Relaxed structures: Im-3m Nb(110) on Cmc21 Al4CO4(110)

12 cells of Nb(110) on 2 of Al4CO4(110), with [1-10] along [001]; the film is strained by +3.7% and −2.6% in the plane and −0.1% along its normal. The learned potential PET-MAD placed the film on the substrate, for up to three pairs of terminations. DFT then relaxed up to 6 Å on each side of the interface, with the rest of the substrate held and the rest of the film rigid, and the same atoms of each slab alone.

The interface (Al64C16Nb60O64), relaxed in r2SCAN+rVV10:
204
Lattice="0 9.0732 0 -10.2521 0 0 0 0 43.2" pbc="T T F"
O -9.778 2.805 6.597
O -4.652 2.805 6.597
Al -5.862 1.924 7.42
Al -0.736 1.924 7.42
Al -8.719 3.632 7.621
Al -3.593 3.632 7.621
O -5.486 0.342 7.884
O -0.36 0.342 7.884
C -7.134 2.967 8.409
C -2.008 2.967 8.409
O -9.672 4.894 8.452
O -4.546 4.894 8.452
O -7.185 6.008 8.551
O -2.059 6.008 8.551
Al -6.256 4.625 9.025
Al -1.13 4.625 9.025
Al -8.778 6.336 8.998
Al -3.652 6.336 8.998
Al -5.348 9.049 9.56
Al -0.222 9.049 9.56
Al -7.784 1.869 9.849
Al -2.658 1.869 9.849
O -6.996 0.305 10.235
O -1.87 0.305 10.235
O -9.516 1.397 10.257
O -4.39 1.397 10.257
C -9.52 7.489 10.265
C -4.394 7.489 10.265
O -6.03 4.814 10.818
O -0.904 4.814 10.818
Al -8.077 8.342 11.234
Al -2.951 8.342 11.234
O -7.79 2.725 11.425
O -2.664 2.725 11.425
Al -5.476 6.43 11.408
Al -0.35 6.43 11.408
Al -9.272 1.893 12.007
Al -4.146 1.893 12.007
O -6.955 7.243 12
O -1.828 7.243 12
Al -6.647 3.798 12.191
Al -1.521 3.798 12.191
O -8.648 0.299 12.617
O -3.522 0.299 12.617
C -5.216 2.943 13.169
C -0.09 2.943 13.169
O -7.719 4.835 13.244
O -2.593 4.835 13.244
O -5.21 5.942 13.173
O -0.084 5.942 13.173
Al -6.938 6.432 13.589
Al -1.812 6.432 13.589
Al -9.399 4.527 13.805
Al -4.273 4.527 13.805
Al -8.539 9.064 14.385
Al -3.413 9.064 14.385
Al -5.873 1.895 14.601
Al -0.748 1.895 14.601
O -10.218 0.299 14.946
O -5.092 0.299 14.946
O -7.602 1.405 15.017
O -2.476 1.405 15.017
C -7.595 7.48 15.021
C -2.469 7.48 15.021
O -9.29 4.835 15.572
O -4.163 4.835 15.572
Al -6.161 8.337 15.988
Al -1.035 8.337 15.988
O -5.857 2.708 16.193
O -0.731 2.708 16.193
Al -8.676 6.432 16.167
Al -3.55 6.432 16.167
O -10.159 7.245 16.749
O -5.033 7.245 16.749
Al -7.34 1.895 16.775
Al -2.214 1.895 16.775
Al -9.855 3.8 16.954
Al -4.729 3.8 16.954
O -6.726 0.299 17.37
O -1.6 0.299 17.37
C -8.421 2.943 17.921
C -3.295 2.943 17.921
O -8.414 5.942 17.925
O -3.288 5.942 17.925
O -5.798 4.835 17.996
O -0.672 4.835 17.996
Al -10.143 6.432 18.341
Al -5.016 6.432 18.341
Al -7.477 4.527 18.557
Al -2.351 4.527 18.557
Al -6.617 9.064 19.137
Al -1.491 9.064 19.137
Al -9.078 1.895 19.353
Al -3.952 1.895 19.353
O -8.297 0.299 19.698
O -3.171 0.299 19.698
O -5.68 1.405 19.769
O -0.554 1.405 19.769
C -5.674 7.48 19.773
C -0.548 7.48 19.773
O -7.324 4.785 20.343
O -2.205 4.791 20.323
Al -9.336 8.312 20.726
Al -4.248 8.36 20.742
O -9.079 2.729 20.934
O -3.988 2.728 20.943
Al -6.716 6.391 20.927
Al -1.611 6.406 20.888
O -3.105 7.23 21.407
Al -5.481 1.92 21.542
Al -0.289 1.885 21.54
O -8.218 7.193 21.478
Al -7.94 3.769 21.743
Al -2.803 3.76 21.704
O -9.819 0.32 22.08
O -4.803 0.36 22.125
C -1.388 2.915 22.716
O -3.888 4.838 22.659
O -6.479 5.885 22.704
O -1.37 5.949 22.652
C -6.568 2.888 22.805
O -9.026 4.813 22.756
Al -3.11 6.428 22.982
Al -8.207 6.376 23.067
Al -5.523 4.446 23.31
Al -0.465 4.511 23.301
Al -9.72 0.009 23.832
Al -4.646 0.166 23.886
O -1.17 0.235 24.215
Al -1.82 1.94 24.322
C -3.851 7.541 24.305
Al -7.277 2.088 24.482
C -8.821 7.479 24.476
O -6.257 0.518 24.623
O -8.96 1.419 24.649
O -3.446 1.241 24.743
O -5.128 4.61 25.04
O -0.439 4.805 25.052
Al -2.414 8.461 25.17
Al -7.27 8.291 25.31
Al -4.612 6.251 25.447
Al -10.04 6.421 25.579
O -1.399 7.176 25.946
O -6.098 7.132 26.054
Nb -9.504 1.535 26.833
Nb -1.037 3.823 26.884
Nb -2.907 1.594 27.031
Nb -4.54 3.829 27.01
Nb -6.257 1.39 27.263
Nb -7.831 3.533 27.41
Nb -4.561 8.281 27.414
Nb -2.649 6.042 27.464
Nb -0.998 8.515 27.563
Nb -6.31 5.793 27.668
Nb -8.231 8.244 27.761
Nb -9.533 5.681 28.093
Nb -4.492 1.51 29.623
Nb -1.16 1.574 29.598
Nb -2.818 3.671 29.576
Nb -7.928 1.485 29.664
Nb -9.67 3.605 29.737
Nb -6.138 3.601 29.71
Nb -4.486 5.958 29.698
Nb -6.217 8.322 29.721
Nb -2.85 8.405 29.653
Nb -1.239 6.013 29.795
Nb -9.698 8.357 29.844
Nb -7.824 5.942 29.91
Nb -9.649 1.487 32.023
Nb -6.232 1.487 32.023
Nb -2.814 1.487 32.023
Nb -7.941 3.755 32.023
Nb -4.523 3.755 32.023
Nb -1.106 3.755 32.023
Nb -9.649 6.023 32.023
Nb -6.232 6.023 32.023
Nb -2.814 6.023 32.023
Nb -7.941 8.291 32.023
Nb -4.523 8.291 32.023
Nb -1.106 8.291 32.023
Nb -7.943 1.488 34.374
Nb -4.526 1.488 34.374
Nb -1.108 1.488 34.374
Nb -9.652 3.757 34.374
Nb -6.234 3.757 34.374
Nb -2.817 3.757 34.374
Nb -7.943 6.025 34.374
Nb -4.526 6.025 34.374
Nb -1.108 6.025 34.374
Nb -9.652 8.293 34.374
Nb -6.234 8.293 34.374
Nb -2.817 8.293 34.374
Nb -9.659 1.492 36.599
Nb -6.242 1.492 36.599
Nb -2.824 1.492 36.599
Nb -7.95 3.76 36.599
Nb -4.533 3.76 36.599
Nb -1.116 3.76 36.599
Nb -9.659 6.029 36.599
Nb -6.242 6.029 36.599
Nb -2.824 6.029 36.599
Nb -7.95 8.297 36.599
Nb -4.533 8.297 36.599
Nb -1.116 8.297 36.599

The strained slab of Im-3m Nb(110) alone (Nb60), relaxed in r2SCAN+rVV10:
60
Lattice="0 9.0732 0 -10.2521 0 0 0 0 22.4" pbc="T T F"
Nb -9.636 1.49 6.65
Nb -6.218 1.49 6.649
Nb -2.802 1.491 6.649
Nb -7.929 3.76 6.648
Nb -4.511 3.76 6.648
Nb -1.093 3.759 6.648
Nb -9.637 6.027 6.648
Nb -7.928 8.296 6.649
Nb -4.511 8.296 6.648
Nb -1.093 8.295 6.649
Nb -6.22 6.027 6.65
Nb -2.803 6.028 6.651
Nb -7.931 1.49 8.865
Nb -4.513 1.491 8.865
Nb -1.096 1.491 8.865
Nb -9.639 3.758 8.865
Nb -6.222 3.759 8.865
Nb -2.805 3.759 8.864
Nb -7.931 6.027 8.865
Nb -4.513 6.027 8.865
Nb -1.096 6.027 8.865
Nb -9.639 8.295 8.865
Nb -6.222 8.296 8.865
Nb -2.805 8.296 8.865
Nb -9.638 1.488 11.2
Nb -6.221 1.488 11.2
Nb -2.803 1.488 11.2
Nb -7.929 3.757 11.2
Nb -4.512 3.757 11.2
Nb -1.095 3.757 11.2
Nb -9.638 6.025 11.2
Nb -6.221 6.025 11.2
Nb -2.803 6.025 11.2
Nb -7.929 8.293 11.2
Nb -4.512 8.293 11.2
Nb -1.095 8.293 11.2
Nb -7.932 1.49 13.551
Nb -4.514 1.49 13.551
Nb -1.097 1.49 13.551
Nb -9.64 3.758 13.551
Nb -6.223 3.758 13.551
Nb -2.806 3.758 13.551
Nb -7.932 6.027 13.551
Nb -4.514 6.027 13.551
Nb -1.097 6.027 13.551
Nb -9.64 8.295 13.551
Nb -6.223 8.295 13.551
Nb -2.806 8.295 13.551
Nb -9.648 1.494 15.775
Nb -6.23 1.494 15.775
Nb -2.813 1.494 15.775
Nb -7.939 3.762 15.775
Nb -4.522 3.762 15.775
Nb -1.104 3.762 15.775
Nb -9.648 6.03 15.775
Nb -6.23 6.03 15.775
Nb -2.813 6.03 15.775
Nb -7.939 8.299 15.775
Nb -4.522 8.299 15.775
Nb -1.104 8.299 15.775
